Relaxed surfaces of Bi3Pt3O11 (Pn-3)

Miller indices refer to the conventional cell with roughly a = 9.4 Å. A slab's termination, or an adsorbate's site, needn't be the most stable one. Unless it was free, the lattice is the bulk crystal's, which may come from another functional.

A (100) slab with Bi2Pt2O6 beyond the crystal's formula (14 Bi, 50 O and 14 Pt atoms), relaxed in r2SCAN:
78
Lattice="9.4099 0 0 0 9.4099 0 0 0 25.6066" pbc="T T F"
O 6.8 0.318 6.69
Pt 7.081 1.813 7.613
O 0.727 6.985 7.829
O 3.955 7.124 7.811
Bi 4.557 9.179 8.142
Bi 0.13 4.901 8.198
O 5.646 2.649 8.441
O 8.596 2.451 8.471
O 2.229 5.073 8.877
O 2.442 9.041 8.896
Pt 2.341 7.06 9.017
O 2.355 2.358 9.143
Bi 8.691 8.208 9.229
Bi 5.399 5.891 9.256
O 8.044 6.06 9.34
O 6.042 8.061 9.346
O 4.36 0.811 10.29
O 0.37 3.933 10.325
Pt 5.598 2.409 10.433
Pt 2.36 3.827 10.447
O 0.386 0.749 10.521
Pt 2.36 0.893 10.452
O 7.024 1.011 10.497
Pt 8.554 2.332 10.462
O 7.123 3.729 10.521
O 4.337 3.981 10.51
O 3.751 7.038 10.451
O 0.945 7.082 10.455
O 6.05 6.14 11.36
O 8.039 7.997 11.357
Bi 8.16 5.695 11.64
Bi 5.917 8.465 11.588
O 2.365 2.37 11.827
O 2.391 5.071 12.047
Pt 2.351 7.06 11.967
O 2.318 9.05 12.047
O 5.477 2.388 12.429
O 8.647 2.307 12.451
Bi 0 0 12.803
Bi 4.705 4.705 12.803
O 3.933 7.022 13.178
O 0.763 7.103 13.156
O 7.091 0.36 13.56
Pt 7.059 2.35 13.639
O 7.019 4.338 13.56
O 7.045 7.04 13.78
Bi 3.493 0.945 14.018
Bi 1.249 3.714 13.966
O 1.371 1.413 14.249
O 3.359 3.27 14.246
O 5.073 5.429 15.096
O 2.287 5.681 15.086
Pt 0.856 7.078 15.144
O 2.386 8.399 15.11
O 9.024 8.661 15.086
O 8.465 2.328 15.151
O 5.659 2.372 15.156
Pt 7.05 5.583 15.16
Pt 3.812 7.001 15.174
Pt 7.05 8.516 15.154
O 9.04 5.477 15.282
O 5.05 8.599 15.317
O 3.368 1.349 16.26
O 1.366 3.35 16.267
Bi 0.718 1.202 16.377
Bi 4.011 3.519 16.351
O 7.055 7.052 16.463
Pt 7.069 2.349 16.59
O 6.968 0.369 16.711
O 7.181 4.336 16.729
O 0.814 6.959 17.135
O 3.764 6.76 17.165
Bi 9.28 4.509 17.409
Bi 4.853 0.23 17.465
O 5.455 2.286 17.795
O 8.683 2.425 17.778
Pt 2.329 7.597 17.994
O 2.61 9.092 18.917

A (100) slab with Bi8O8 beyond the crystal's formula (32 Bi, 96 O and 24 Pt atoms), relaxed in r2SCAN:
152
Lattice="9.4099 0 0 0 18.8198 0 0 0 26.647" pbc="T T F"
O 1.334 15.584 7.251
O 3.371 17.401 7.259
Bi 3.296 15.164 7.858
Bi 1.411 17.816 7.875
O 7.22 5.432 8.303
O 6.908 8.655 8.294
O 7.149 14.866 8.281
O 6.97 18.115 8.301
Bi 9.362 14.21 8.543
Bi 4.751 18.762 8.571
Bi 4.887 9.258 8.749
Bi 9.239 4.843 8.759
O 2.33 13.472 8.902
O 2.373 0.668 8.951
O 9.053 6.933 9.403
O 5.075 7.164 9.396
O 9.054 16.352 9.359
O 5.062 16.614 9.363
Pt 7.064 7.049 9.506
Pt 7.057 16.481 9.455
O 2.355 7.051 9.639
O 2.355 16.478 9.551
Bi 8.123 0.735 9.781
Bi 5.914 3.97 9.834
Bi 8.192 10.132 9.803
Bi 6.011 13.397 9.759
O 6.089 1.503 9.919
O 8.088 3.379 9.886
O 6.038 10.732 9.861
O 8.035 12.622 9.889
O 0.807 5.064 10.843
O 3.911 9.05 10.819
O 0.751 14.437 10.785
O 3.959 18.508 10.817
Pt 2.333 0.86 10.935
O 7.057 8.438 10.948
O 3.713 11.739 10.904
O 1.001 11.801 10.901
Pt 2.375 13.262 10.879
O 7.055 15.068 10.9
O 7.051 17.877 10.925
O 3.71 2.318 10.966
O 0.996 2.383 10.974
Pt 2.389 3.812 11.036
O 3.964 5.065 11.033
O 7.079 5.675 10.97
Pt 0.897 7.062 10.979
Pt 3.817 7.05 10.971
O 0.756 9.048 11.013
Pt 2.329 10.305 10.975
O 3.947 14.527 10.959
Pt 0.868 16.416 10.967
Pt 3.843 16.53 10.972
O 0.757 18.415 10.985
O 7.985 1.365 11.902
O 6.156 3.378 11.92
O 7.971 10.738 11.894
O 6.136 12.76 11.879
Bi 5.664 1.23 12.124
Bi 8.481 3.467 12.15
Bi 8.489 12.86 12.093
Bi 5.638 10.681 12.15
O 2.364 7.067 12.343
O 2.353 16.461 12.314
Pt 7.06 16.472 12.438
Pt 7.061 7.059 12.491
O 5.056 16.479 12.55
O 9.065 16.474 12.543
O 5.064 7.01 12.589
O 9.057 7.1 12.594
O 2.4 13.309 12.91
O 2.31 0.799 12.965
O 2.34 3.917 13.008
O 2.343 10.192 12.961
Bi 0 0 13.323
Bi 0 9.41 13.323
Bi 4.633 14.077 13.281
Bi 4.777 4.743 13.366
O 7.07 14.903 13.639
O 7.01 5.51 13.736
O 7.067 8.628 13.686
O 7.1 18.02 13.682
O 0.344 2.346 14.104
O 4.354 2.341 14.097
O 0.353 11.72 14.053
O 4.346 11.81 14.058
Pt 2.35 2.348 14.209
Pt 2.349 11.761 14.156
O 7.057 2.359 14.333
O 7.046 11.753 14.303
Bi 3.772 8.139 14.497
Bi 0.929 15.353 14.497
Bi 3.746 17.59 14.523
Bi 0.921 5.96 14.554
O 3.254 15.442 14.727
O 1.425 17.455 14.745
O 3.273 6.06 14.768
O 1.438 8.082 14.753
O 8.654 9.771 15.634
O 5.446 13.755 15.614
Pt 7.021 15.008 15.611
O 8.653 0.405 15.662
O 2.359 0.943 15.722
Pt 5.567 2.29 15.675
Pt 8.542 2.404 15.68
O 2.355 3.752 15.747
O 5.463 4.293 15.688
O 8.409 7.019 15.746
O 5.697 7.081 15.743
Pt 7.081 8.515 15.672
O 2.353 10.382 15.699
Pt 5.593 11.769 15.676
Pt 8.513 11.758 15.668
O 2.331 13.145 15.677
O 8.413 16.436 15.673
O 5.7 16.502 15.681
Pt 7.077 17.96 15.712
O 5.451 0.311 15.829
Pt 7.035 5.558 15.767
O 5.499 9.77 15.828
O 8.603 13.756 15.804
O 8.659 4.383 15.862
O 3.32 17.317 16.728
O 1.375 6.198 16.758
O 3.372 8.088 16.786
Bi 1.218 8.688 16.844
Bi 3.496 14.85 16.812
O 1.322 15.441 16.761
Bi 3.399 5.423 16.888
Bi 1.287 18.084 16.866
O 7.055 11.769 17.008
O 7.055 2.342 17.096
Pt 2.346 11.771 17.141
Pt 2.353 2.338 17.192
O 0.357 11.887 17.243
O 4.348 2.206 17.284
O 0.356 2.468 17.288
O 4.335 11.656 17.251
O 7.08 5.348 17.745
O 7.036 18.152 17.696
Bi 4.523 9.562 17.898
Bi 0.171 13.977 17.888
Bi 4.659 0.058 18.076
Bi 0.048 4.61 18.104
O 2.44 0.705 18.346
O 2.19 13.388 18.344
O 2.261 3.953 18.366
O 2.502 10.165 18.353
Bi 7.999 1.003 18.772
Bi 6.114 3.656 18.789
O 6.039 1.419 19.387
O 8.076 3.236 19.396

A (100) slab with Bi4Pt2O12 beyond the crystal's formula (28 Bi, 100 O and 26 Pt atoms), relaxed in r2SCAN:
154
Lattice="9.4099 0 0 0 18.8198 0 0 0 25.6066" pbc="T T F"
O 4.061 11.23 6.961
O 0.636 12.331 7.003
Pt 2.367 11.796 7.5
O 7.046 5.494 7.798
O 6.935 8.71 7.807
O 7.189 14.822 7.82
O 7.082 18.022 7.809
Bi 0.087 4.776 8.165
Bi 4.822 9.386 8.217
Bi 4.61 18.746 8.191
Bi 9.29 14.127 8.263
O 2.63 0.786 8.52
O 2.064 3.901 8.488
O 2.342 10.153 8.506
O 2.354 13.408 8.543
O 9.032 6.96 8.867
O 5.059 7.122 8.886
O 9.058 16.397 8.916
O 5.091 16.572 8.9
Pt 7.036 7.084 8.972
Pt 7.085 16.44 8.989
Bi 8.166 0.605 9.134
Bi 5.971 4.075 9.116
O 2.332 7.106 9.134
Bi 8.197 10.141 9.249
O 2.378 16.418 9.171
O 6.027 1.314 9.29
O 8.098 3.377 9.275
Bi 5.9 13.417 9.274
O 6.039 10.803 9.37
O 8.053 12.724 9.392
O 0.758 5.092 10.342
Pt 2.354 0.865 10.436
Pt 2.339 3.835 10.403
O 7.033 5.69 10.409
Pt 0.862 7.088 10.438
Pt 3.81 7.053 10.435
O 7.081 8.484 10.441
O 3.919 9.051 10.374
O 0.789 14.47 10.418
O 7.092 17.838 10.425
O 3.943 18.44 10.373
O 3.689 2.33 10.481
O 1 2.375 10.476
O 3.916 5.083 10.46
O 0.735 9.06 10.526
Pt 2.33 10.287 10.468
O 3.708 11.731 10.485
O 1.012 11.802 10.484
Pt 2.384 13.249 10.506
O 7.025 15.035 10.457
Pt 3.845 16.447 10.477
Pt 0.897 16.462 10.47
O 0.786 18.431 10.514
O 3.973 14.479 10.588
O 7.988 1.32 11.328
O 6.14 3.363 11.311
O 7.977 10.776 11.384
O 6.114 12.76 11.397
Bi 5.698 1.23 11.522
Bi 8.46 3.427 11.511
Bi 5.695 10.646 11.661
Bi 8.359 12.907 11.707
O 2.341 7.071 11.819
O 2.361 16.451 11.831
Pt 7.047 7.064 11.936
O 5.061 6.993 12.019
O 9.032 7.109 12.031
Pt 7.068 16.459 11.961
O 9.053 16.52 12.046
O 5.086 16.429 12.06
O 2.25 0.794 12.45
O 2.424 3.919 12.424
O 2.313 10.187 12.449
O 2.421 13.335 12.481
Bi 4.722 4.638 12.706
Bi 0 0 12.803
Bi 0 9.41 12.803
Bi 4.687 14.181 12.901
O 6.989 5.485 13.125
O 7.097 8.632 13.157
O 6.986 14.901 13.182
O 7.16 18.026 13.157
O 4.324 2.391 13.546
O 0.357 2.3 13.561
Pt 2.341 2.361 13.646
O 0.378 11.711 13.575
O 4.349 11.827 13.588
Pt 2.363 11.756 13.671
O 7.049 2.368 13.776
O 7.069 11.749 13.787
Bi 1.051 5.913 13.9
Bi 3.715 8.174 13.946
Bi 0.95 15.393 14.095
Bi 3.712 17.589 14.085
O 3.296 6.06 14.21
O 1.433 8.044 14.223
O 3.27 15.457 14.295
O 1.422 17.5 14.278
O 5.437 4.341 15.018
O 8.624 0.388 15.092
Pt 5.565 2.373 15.129
Pt 8.513 2.358 15.137
O 2.385 3.785 15.15
Pt 7.026 5.571 15.1
O 8.398 7.018 15.122
O 5.702 7.089 15.122
Pt 7.08 8.533 15.139
O 8.675 9.759 15.081
O 5.494 13.737 15.147
O 8.409 16.445 15.13
O 5.721 16.49 15.125
O 5.467 0.38 15.233
O 2.318 0.982 15.182
O 8.621 4.35 15.188
O 5.491 9.769 15.233
O 2.329 10.336 15.165
Pt 8.548 11.732 15.169
Pt 5.6 11.766 15.172
O 2.377 13.13 15.198
Pt 7.07 14.985 15.204
Pt 7.056 17.955 15.17
O 8.651 13.728 15.265
O 1.357 6.095 16.215
O 3.371 8.017 16.237
Bi 3.509 5.403 16.333
O 1.312 15.443 16.331
O 3.383 17.506 16.317
O 7.031 2.402 16.436
Bi 1.213 8.679 16.357
O 7.078 11.714 16.472
Bi 3.439 14.745 16.491
Bi 1.244 18.215 16.473
Pt 2.325 2.38 16.617
Pt 2.374 11.736 16.635
O 4.319 2.248 16.706
O 0.352 2.423 16.691
O 4.351 11.698 16.721
O 0.378 11.86 16.74
O 7.055 5.412 17.064
O 7.068 8.667 17.1
O 7.346 14.919 17.118
O 6.78 18.034 17.086
Bi 0.12 4.693 17.344
Bi 4.799 0.074 17.416
Bi 4.587 9.434 17.39
Bi 9.323 14.044 17.441
O 2.328 0.798 17.798
O 2.221 3.998 17.786
O 2.475 10.11 17.799
O 2.364 13.326 17.809
Pt 7.043 7.024 18.106
O 8.774 6.489 18.604
O 5.349 7.59 18.645

A (110) slab (24 Bi, 88 O and 24 Pt atoms), relaxed in r2SCAN with the first 54 atoms held:
136
Lattice="9.4099 0 0 0 13.3076 0 0 0 27.7676" pbc="T T F"
Pt 2.352 2.277 11.468
Pt 7.057 8.931 11.468
O 7.057 2.366 11.556
O 2.352 4.288 11.556
O 2.352 9.019 11.556
O 7.057 10.942 11.556
O 2.299 0.29 11.71
O 7.111 6.944 11.71
Bi 0 0 12.517
Pt 5.573 3.327 12.517
Pt 8.542 3.327 12.517
Bi 0 6.654 12.517
Pt 0.868 9.981 12.517
Pt 3.837 9.981 12.517
O 2.299 6.364 13.325
O 7.111 13.018 13.325
O 2.352 2.366 13.478
O 7.057 4.288 13.478
O 7.057 9.019 13.478
O 2.352 10.942 13.478
Pt 2.352 4.376 13.566
O 0.366 4.48 13.594
Pt 7.057 11.03 13.566
O 9.044 11.133 13.594
O 4.339 4.404 13.67
O 5.071 11.058 13.67
O 8.634 1.885 13.884
O 0.776 8.538 13.884
O 5.481 1.96 13.959
O 3.929 8.614 13.959
Bi 3.599 0 14.081
Bi 5.811 6.654 14.081
O 1.389 0 14.481
O 8.021 6.654 14.481
Pt 7.057 1.049 14.794
Pt 2.352 7.703 14.794
O 2.406 4.134 15.554
O 7.004 10.788 15.554
O 5.698 0 15.844
O 8.417 0 15.844
O 3.316 1.363 15.844
Bi 1.106 1.763 15.844
Bi 4.705 3.327 15.844
Bi 8.304 4.891 15.844
O 6.093 5.291 15.844
O 0.993 6.654 15.844
O 3.712 6.654 15.844
O 6.093 8.017 15.844
Bi 8.304 8.417 15.844
Bi 4.705 9.981 15.844
Bi 1.106 11.545 15.844
O 3.316 11.944 15.844
O 7.004 2.519 16.134
O 2.406 9.173 16.134
O 3.87 2.008 7.417
Bi 5.473 0.164 7.599
Bi 3.854 6.844 7.587
O 5.395 8.651 7.637
O 7.823 0.264 7.728
O 0.737 2.316 7.668
O 1.499 7.072 7.744
Pt 2.252 1.189 8.26
O 5.792 6.065 8.514
Pt 6.895 7.746 8.497
Bi 0.892 5.357 8.817
O 7.131 3.914 8.89
O 2.577 10.673 8.923
O 3.2 5.315 9.044
Bi 8.373 11.92 8.988
O 3.655 13.223 9.002
Bi 8.491 2.017 9.066
Bi 4.783 3.294 9.117
O 8.348 6.574 9.122
O 6.082 12.001 9.108
O 0.982 13.178 9.082
O 5.966 1.421 9.202
O 3.432 8.042 9.31
Bi 4.735 10.025 9.331
Bi 1.34 8.703 9.434
O 2.487 2.597 9.544
O 7.214 9.365 9.483
Pt 7.067 5.449 10.16
Pt 2.374 12.197 10.199
O 1.346 6.661 10.523
O 8.055 0.004 10.551
Bi 5.943 0.074 11.037
Bi 3.466 6.277 11.034
O 5.47 4.655 11.057
O 0.798 11.398 11.122
O 3.944 11.398 11.123
O 8.63 4.777 11.162
O 4.35 2.266 11.329
O 5.086 8.928 11.339
O 0.367 2.171 11.43
O 9.049 8.805 11.469
Pt 2.334 5.615 16.904
Pt 7.08 12.278 16.895
O 1.343 0 17.25
O 8.052 6.685 17.251
O 0.755 4.722 17.706
O 3.904 4.664 17.693
Bi 5.83 6.752 17.731
O 5.5 11.364 17.684
Bi 3.573 0.112 17.771
O 8.675 11.495 17.849
O 4.374 8.938 18.047
Pt 7.116 2.227 18.123
O 9.108 2.21 18.07
O 5.135 2.271 18.063
O 0.402 8.845 18.067
Pt 2.387 8.866 18.126
O 2.435 10.872 18.141
O 7.051 4.226 18.163
O 2.444 2.364 18.303
O 7.064 9.027 18.251
O 7.18 0.276 18.354
O 2.304 6.914 18.375
Pt 0.967 3.423 19.15
Pt 3.945 3.421 19.213
Pt 8.587 9.957 19.208
Pt 5.618 10.117 19.164
Bi 0.091 13.221 19.154
Bi 9.185 6.802 19.294
O 7.116 6.293 19.813
O 2.319 12.996 19.763
O 7.23 2.353 20.08
Pt 7.138 4.345 20.085
O 2.393 9.071 20.085
O 7.115 10.868 20.13
Pt 2.44 11.041 20.056
O 2.414 4.114 20.228
O 9.096 4.535 20.186
O 0.461 11.143 20.168
O 4.341 11.075 20.269
O 5.229 4.239 20.366
O 8.674 8.508 20.452

A (110) slab (24 Bi, 88 O and 24 Pt atoms), relaxed in r2SCAN with the first 58 atoms held:
136
Lattice="9.4099 0 0 0 13.3076 0 0 0 27.5535" pbc="T T F"
O 0.366 2.174 11.44
O 4.339 2.25 11.364
O 9.044 8.828 11.44
O 5.071 8.904 11.364
Pt 2.352 2.277 11.468
Pt 7.057 8.931 11.468
O 7.057 2.366 11.556
O 2.352 4.288 11.556
O 2.352 9.019 11.556
O 7.057 10.942 11.556
O 2.299 0.29 11.71
O 7.111 6.944 11.71
Bi 0 0 12.517
Pt 5.573 3.327 12.517
Pt 8.542 3.327 12.517
Bi 0 6.654 12.517
Pt 0.868 9.981 12.517
Pt 3.837 9.981 12.517
O 2.299 6.364 13.325
O 7.111 13.018 13.325
O 2.352 2.366 13.478
O 7.057 4.288 13.478
O 7.057 9.019 13.478
O 2.352 10.942 13.478
Pt 2.352 4.376 13.566
O 0.366 4.48 13.594
Pt 7.057 11.03 13.566
O 9.044 11.133 13.594
O 4.339 4.404 13.67
O 5.071 11.058 13.67
O 8.634 1.885 13.884
O 0.776 8.538 13.884
O 5.481 1.96 13.959
O 3.929 8.614 13.959
Bi 3.599 0 14.081
Bi 5.811 6.654 14.081
O 1.389 0 14.481
O 8.021 6.654 14.481
Pt 7.057 1.049 14.794
Pt 2.352 7.703 14.794
O 2.406 4.134 15.554
O 7.004 10.788 15.554
O 5.698 0 15.844
O 8.417 0 15.844
O 3.316 1.363 15.844
Bi 1.106 1.763 15.844
Bi 4.705 3.327 15.844
Bi 8.304 4.891 15.844
O 6.093 5.291 15.844
O 0.993 6.654 15.844
O 3.712 6.654 15.844
O 6.093 8.017 15.844
Bi 8.304 8.417 15.844
Bi 4.705 9.981 15.844
Bi 1.106 11.545 15.844
O 3.316 11.944 15.844
O 7.004 2.519 16.134
O 2.406 9.173 16.134
O 3.882 2.047 7.467
O 5.528 8.701 7.467
Bi 5.465 0.162 7.611
Bi 3.945 6.816 7.611
O 7.837 0.258 7.716
O 0.725 2.287 7.688
O 1.573 6.912 7.716
O 8.685 8.941 7.688
Pt 2.266 1.202 8.282
Pt 7.144 7.856 8.282
O 6.94 4.057 8.871
Bi 1.017 5.226 8.928
O 2.47 10.71 8.871
Bi 8.393 11.88 8.928
O 5.748 6.567 9.017
O 3.662 13.221 9.017
Bi 8.455 1.963 9.061
O 3.301 5.319 9.093
O 8.432 6.553 9.08
Bi 0.955 8.617 9.061
O 6.109 11.973 9.093
O 0.978 13.206 9.08
O 5.982 1.417 9.21
Bi 4.783 3.29 9.239
O 3.427 8.07 9.21
Bi 4.627 9.943 9.239
O 2.453 2.615 9.558
O 6.957 9.269 9.558
Pt 7.057 5.53 10.186
Pt 2.352 12.183 10.186
O 8.075 0.004 10.517
O 1.334 6.658 10.517
Bi 3.448 6.597 11.008
Bi 5.962 13.251 11.008
O 5.487 4.71 11.091
O 8.62 4.752 11.133
O 0.79 11.406 11.133
O 3.923 11.363 11.091
Pt 2.329 5.62 16.896
Pt 7.081 12.274 16.896
O 1.343 0.011 17.257
O 8.067 6.665 17.257
O 3.888 4.675 17.698
O 5.521 11.329 17.698
Bi 3.578 0.106 17.769
O 0.713 4.826 17.78
Bi 5.831 6.76 17.769
O 8.697 11.48 17.78
O 9.106 2.259 18.025
O 0.304 8.913 18.025
Pt 7.114 2.24 18.12
O 5.132 2.272 18.065
Pt 2.296 8.893 18.12
O 4.277 8.926 18.065
O 7.026 4.24 18.164
O 2.384 10.894 18.164
O 2.454 2.328 18.342
O 6.956 8.982 18.342
O 7.204 0.278 18.352
O 2.206 6.932 18.352
Bi 0.153 0.032 19.186
Pt 0.968 3.407 19.163
Pt 3.938 3.416 19.225
Bi 9.257 6.686 19.186
Pt 5.472 10.07 19.225
Pt 8.442 10.061 19.163
O 7.104 6.345 19.791
O 2.306 12.999 19.791
O 7.236 2.387 20.08
Pt 7.108 4.372 20.084
O 9.089 4.587 20.143
O 2.174 9.041 20.08
Pt 2.302 11.026 20.084
O 0.321 11.241 20.143
O 2.407 4.057 20.269
O 7.003 10.711 20.269
O 5.207 4.263 20.37
O 4.203 10.917 20.37

A (100) slab (12 Bi, 44 O and 12 Pt atoms), relaxed in RPBE with the first 22 atoms held:
68
Lattice="9.6005 0 0 0 9.6005 0 0 0 24.8118" pbc="T T F"
O 3.385 1.415 10.991
O 1.415 3.385 10.991
Bi 1.137 1.137 11.269
Bi 3.663 3.663 11.269
O 7.2 7.2 11.37
Pt 7.2 2.4 11.519
O 7.146 0.376 11.609
O 7.254 4.425 11.609
O 0.797 7.146 12.03
O 4.003 7.254 12.03
Bi 4.8 0 12.406
Bi 0 4.8 12.406
O 5.597 2.346 12.782
O 8.804 2.454 12.782
O 2.346 5.176 13.203
O 2.454 9.225 13.203
Pt 2.4 7.2 13.292
O 2.4 2.4 13.442
Bi 5.938 5.938 13.543
Bi 8.463 8.463 13.543
O 8.185 6.215 13.821
O 6.215 8.185 13.821
O 9.059 2.504 7.452
Bi 9.581 9.548 7.76
O 0.845 7.523 8.001
O 7.405 0.441 8.408
O 7.253 4.43 8.427
Pt 7.431 2.522 8.565
O 7.176 7.23 8.681
Bi 1.065 3.706 8.762
Bi 3.825 1.185 8.894
O 1.465 1.304 8.946
O 3.349 3.289 8.977
O 5.872 2.391 9.946
O 2.421 5.872 9.884
Pt 0.92 7.237 9.949
O 5.196 5.608 10.024
O 9.245 5.624 10.034
Pt 7.19 5.701 9.966
O 2.458 8.547 9.99
Pt 7.198 8.719 9.995
O 9.243 8.852 9.952
O 8.655 2.377 10.114
Pt 3.948 7.157 10.061
O 5.187 8.787 10.075
O 0.387 3.987 14.737
O 3.855 7.178 14.698
O 0.396 0.808 14.788
O 4.445 0.824 14.777
Pt 2.389 0.901 14.846
Pt 8.748 2.357 14.751
O 7.258 3.747 14.821
Pt 2.398 3.919 14.817
O 7.221 1.072 14.928
Pt 5.72 2.437 14.862
O 4.443 4.052 14.859
O 1.072 7.191 14.865
O 8.149 8.089 15.834
Bi 8.625 5.986 15.918
O 6.266 6.105 15.866
O 2.376 2.43 16.13
Bi 5.865 8.506 16.05
Pt 2.631 7.322 16.247
O 2.605 5.242 16.404
O 2.453 9.23 16.385
O 5.645 2.723 16.81
Bi 4.781 4.747 17.052
O 4.259 7.304 17.36

A (100) slab with H added as an adsorbate (12 Bi, 1 H, 44 O and 12 Pt atoms), relaxed in RPBE with the first 35 atoms held:
69
Lattice="9.6005 0 0 0 9.6005 0 0 0 24.8118" pbc="T T F"
O 9.059 2.504 6.202
Bi 9.581 9.548 6.51
O 0.845 7.523 6.751
O 7.405 0.441 7.158
O 7.253 4.43 7.177
Pt 7.431 2.522 7.315
O 7.176 7.23 7.431
Bi 1.065 3.706 7.512
Bi 3.825 1.185 7.644
O 1.465 1.304 7.696
O 3.349 3.289 7.727
O 2.421 5.872 8.634
O 5.872 2.391 8.696
Pt 7.19 5.701 8.716
Pt 0.92 7.237 8.699
O 2.458 8.547 8.74
Pt 7.198 8.719 8.745
O 9.243 8.852 8.702
O 5.196 5.608 8.774
O 9.245 5.624 8.784
Pt 3.948 7.157 8.811
O 5.187 8.787 8.825
O 8.655 2.377 8.864
O 3.385 1.415 9.741
O 1.415 3.385 9.741
Bi 1.137 1.137 10.019
Bi 3.663 3.663 10.019
O 7.2 7.2 10.12
Pt 7.2 2.4 10.269
O 7.146 0.376 10.359
O 7.254 4.425 10.359
O 0.797 7.146 10.78
O 4.003 7.254 10.78
Bi 4.8 0 11.156
Bi 0 4.8 11.156
O 5.612 2.361 11.534
O 8.791 2.469 11.515
Bi 6.085 6.096 11.839
O 2.313 5.163 11.929
Pt 2.368 7.196 12.009
O 2.443 9.228 11.975
O 2.37 2.369 12.193
O 8.181 6.153 12.621
O 6.131 8.14 12.653
Bi 8.748 8.583 12.919
O 4.429 0.804 13.499
Pt 8.737 2.324 13.515
O 0.361 3.958 13.459
O 3.742 7.144 13.53
O 1 7.276 13.531
Pt 2.413 0.884 13.626
Pt 5.69 2.381 13.614
O 7.256 3.716 13.646
Pt 2.367 3.886 13.553
O 0.397 0.789 13.746
O 7.246 1.018 13.72
O 4.4 3.995 13.687
Bi 8.297 5.599 14.704
O 8.074 7.895 14.843
Bi 5.742 8.281 14.826
O 2.397 2.423 14.906
O 6.14 6.034 14.876
Pt 2.462 7.318 15
O 2.426 5.231 15.12
O 2.53 9.239 15.197
O 5.597 2.395 15.641
H 4.756 1.929 15.823
Bi 4.499 4.902 15.864
O 4.039 7.107 16.214

A (100) slab (12 Bi, 44 O and 12 Pt atoms), relaxed in RPBE with the first 35 atoms held:
68
Lattice="9.6005 0 0 0 9.6005 0 0 0 24.8118" pbc="T T F"
O 9.059 2.504 6.202
Bi 9.581 9.548 6.51
O 0.845 7.523 6.751
O 7.405 0.441 7.158
O 7.253 4.43 7.177
Pt 7.431 2.522 7.315
O 7.176 7.23 7.431
Bi 1.065 3.706 7.512
Bi 3.825 1.185 7.644
O 1.465 1.304 7.696
O 3.349 3.289 7.727
O 2.421 5.872 8.634
O 5.872 2.391 8.696
Pt 7.19 5.701 8.716
Pt 0.92 7.237 8.699
O 2.458 8.547 8.74
Pt 7.198 8.719 8.745
O 9.243 8.852 8.702
O 5.196 5.608 8.774
O 9.245 5.624 8.784
Pt 3.948 7.157 8.811
O 5.187 8.787 8.825
O 8.655 2.377 8.864
O 3.385 1.415 9.741
O 1.415 3.385 9.741
Bi 1.137 1.137 10.019
Bi 3.663 3.663 10.019
O 7.2 7.2 10.12
Pt 7.2 2.4 10.269
O 7.146 0.376 10.359
O 7.254 4.425 10.359
O 0.797 7.146 10.78
O 4.003 7.254 10.78
Bi 4.8 0 11.156
Bi 0 4.8 11.156
O 5.6 2.322 11.51
O 8.804 2.461 11.499
O 2.309 5.173 11.919
Bi 6.093 6.105 11.855
Pt 2.367 7.204 12.007
O 2.45 9.234 11.982
O 2.368 2.365 12.2
O 8.181 6.154 12.642
O 6.122 8.135 12.685
Bi 8.746 8.541 12.977
O 0.352 3.958 13.433
O 4.428 0.841 13.538
Pt 8.723 2.33 13.49
O 7.25 3.743 13.517
Pt 2.347 3.902 13.54
O 1.013 7.246 13.533
O 3.746 7.183 13.522
Pt 2.415 0.893 13.633
Pt 5.691 2.429 13.629
O 4.381 4.022 13.637
O 0.385 0.795 13.734
O 7.233 1.07 13.766
Bi 8.259 5.553 14.737
O 2.373 2.45 14.892
O 6.124 5.987 14.942
O 8.078 7.845 14.893
Bi 5.702 8.228 14.895
Pt 2.488 7.287 15.01
O 2.419 5.226 15.111
O 2.436 9.215 15.176
O 5.67 2.73 15.569
Bi 4.561 4.631 15.859
O 4.034 7.157 16.2

A (100) slab with O2H added as an adsorbate (12 Bi, 1 H, 46 O and 12 Pt atoms), relaxed in RPBE with the first 35 atoms held:
71
Lattice="9.6005 0 0 0 9.6005 0 0 0 24.8118" pbc="T T F"
O 9.059 2.504 6.202
Bi 9.581 9.548 6.51
O 0.845 7.523 6.751
O 7.405 0.441 7.158
O 7.253 4.43 7.177
Pt 7.431 2.522 7.315
O 7.176 7.23 7.431
Bi 1.065 3.706 7.512
Bi 3.825 1.185 7.644
O 1.465 1.304 7.696
O 3.349 3.289 7.727
O 2.421 5.872 8.634
O 5.872 2.391 8.696
Pt 7.19 5.701 8.716
Pt 0.92 7.237 8.699
O 2.458 8.547 8.74
Pt 7.198 8.719 8.745
O 9.243 8.852 8.702
O 5.196 5.608 8.774
O 9.245 5.624 8.784
Pt 3.948 7.157 8.811
O 5.187 8.787 8.825
O 8.655 2.377 8.864
O 3.385 1.415 9.741
O 1.415 3.385 9.741
Bi 1.137 1.137 10.019
Bi 3.663 3.663 10.019
O 7.2 7.2 10.12
Pt 7.2 2.4 10.269
O 7.146 0.376 10.359
O 7.254 4.425 10.359
O 0.797 7.146 10.78
O 4.003 7.254 10.78
Bi 4.8 0 11.156
Bi 0 4.8 11.156
O 5.604 2.372 11.526
O 8.794 2.458 11.53
O 2.326 5.192 11.929
Bi 6.107 6.095 11.866
Pt 2.37 7.215 12.002
O 2.485 9.245 11.959
O 2.432 2.413 12.182
O 8.178 6.172 12.613
O 6.116 8.155 12.66
Bi 8.718 8.622 12.881
O 0.388 4.01 13.439
O 0.441 0.818 13.512
O 4.463 0.84 13.496
Pt 2.389 3.922 13.549
O 3.737 7.187 13.522
O 1.001 7.303 13.517
Pt 2.451 0.914 13.598
O 7.265 1.064 13.613
Pt 5.716 2.429 13.592
Pt 8.772 2.396 13.588
O 7.266 3.77 13.619
O 4.419 4.039 13.706
Bi 8.316 5.65 14.744
O 8.055 7.978 14.832
Bi 5.758 8.326 14.848
O 2.407 2.444 14.87
O 6.156 6.074 14.939
Pt 2.46 7.339 14.987
O 2.43 5.261 15.115
O 2.483 9.264 15.154
O 8.993 2.325 15.59
O 5.645 2.486 15.615
H 6.571 2.586 15.919
Bi 4.508 4.908 15.887
O 4.024 7.133 16.205
O 8.443 3.301 16.293
